Relaxed crystal structures

AgGaGeSe4 (I-4), relaxed in r2SCAN:
{"group": "I-4", "cell": {"a": 5.952, "c": 10.3}, "sites": [["Ag", "2a", 0, 0, 0], ["Ga", "2b", 0, 0, 0.5], ["Ge", "2c", 0, 0.5, 0.25], ["Se", "8g", 0.2619, 0.2702, 0.137]]}

AuGaSiSe4 (I-4), relaxed in r2SCAN:
{"group": "I-4", "cell": {"a": 5.834, "c": 10.282}, "sites": [["Au", "2a", 0, 0, 0], ["Ga", "2b", 0, 0, 0.5], ["Si", "2c", 0, 0.5, 0.25], ["Se", "8g", 0.2545, 0.2708, 0.14]]}

AgGaSnS4 (I-4), relaxed in r2SCAN:
{"group": "I-4", "cell": {"a": 5.705, "c": 10.334}, "sites": [["Ag", "2a", 0, 0, 0], ["Ga", "2b", 0, 0, 0.5], ["Sn", "2c", 0, 0.5, 0.25], ["S", "8g", 0.2763, 0.2641, 0.1295]]}

LiGaSiTe4 (I-4), relaxed in r2SCAN:
{"group": "I-4", "cell": {"a": 6.462, "c": 10.755}, "sites": [["Li", "2a", 0, 0, 0], ["Ga", "2b", 0, 0, 0.5], ["Si", "2c", 0, 0.5, 0.25], ["Te", "8g", 0.2516, 0.2693, 0.136]]}

LiGaSiTe4 (I-4), relaxed in r2SCAN:
{"group": "I-4", "cell": {"a": 6.245, "c": 11.221}, "sites": [["Li", "2a", 0, 0, 0], ["Si", "2b", 0, 0, 0.5], ["Ga", "2c", 0, 0.5, 0.25], ["Te", "8g", 0.2776, 0.2599, 0.1325]]}

LiGaSiTe4 (I-4), relaxed in HSE06:
{"group": "I-4", "cell": {"a": 6.458, "c": 10.748}, "sites": [["Li", "2a", 0, 0, 0], ["Ga", "2b", 0, 0, 0.5], ["Si", "2c", 0, 0.5, 0.25], ["Te", "8g", 0.2505, 0.2702, 0.1362]]}

CdGaAlTe4 (I-4), relaxed in HSE06:
{"group": "I-4", "cell": {"a": 6.246, "c": 11.813}, "sites": [["Cd", "2a", 0, 0, 0], ["Ga", "2b", 0, 0, 0.5], ["Al", "2c", 0, 0.5, 0.25], ["Te", "8g", 0.2715, 0.2576, 0.1375]]}

LiGaGeSe4 (I-4), relaxed in r2SCAN:
{"group": "I-4", "cell": {"a": 5.948, "c": 10.065}, "sites": [["Li", "2a", 0, 0, 0], ["Ga", "2b", 0, 0, 0.5], ["Ge", "2c", 0, 0.5, 0.25], ["Se", "8g", 0.2553, 0.2671, 0.1332]]}

AgGaSiSe4 (P1), relaxed in r2SCAN:
{"group": "P1", "cell": {"a": 7.289, "b": 7.248, "c": 12.543, "alpha": 82.45, "beta": 73.9, "gamma": 59.32}, "sites": [["Ga", "1a", 0, 0, 0], ["Si", "1a", 0.7457, 0.5018, 0.5034], ["Si", "1a", 0.6991, 0.2707, 0.2724], ["Si", "1a", 0.2407, 0.7327, 0.7296], ["Ga", "1a", 0.7242, 0.7657, 0.233], ["Ga", "1a", 0.7118, 0.2459, 0.7652], ["Se", "1a", 0.0456, 0.1124, 0.1605], ["Se", "1a", 0.3163, 0.8934, 0.8436], ["Se", "1a", 0.9476, 0.61, 0.366], ["Se", "1a", 0.9269, 0.3828, 0.6375], ["Se", "1a", 0.6988, 0.3216, 0.9491], ["Se", "1a", 0.9618, 0.6839, 0.0497], ["Se", "1a", 0.4008, 0.8058, 0.5523], ["Se", "1a", 0.7395, 0.2071, 0.4526], ["Se", "1a", 0.4707, 0.1438, 0.2674], ["Se", "1a", 0.8805, 0.8672, 0.728], ["Se", "1a", 0.4799, 0.6267, 0.2418], ["Se", "1a", 0.3426, 0.3835, 0.7538], ["Ag", "1a", 0.3296, 0.3797, 0.0935], ["Ag", "1a", 0.7924, 0.6334, 0.8959], ["Ag", "1a", 0.1371, 0.8397, 0.425]]}
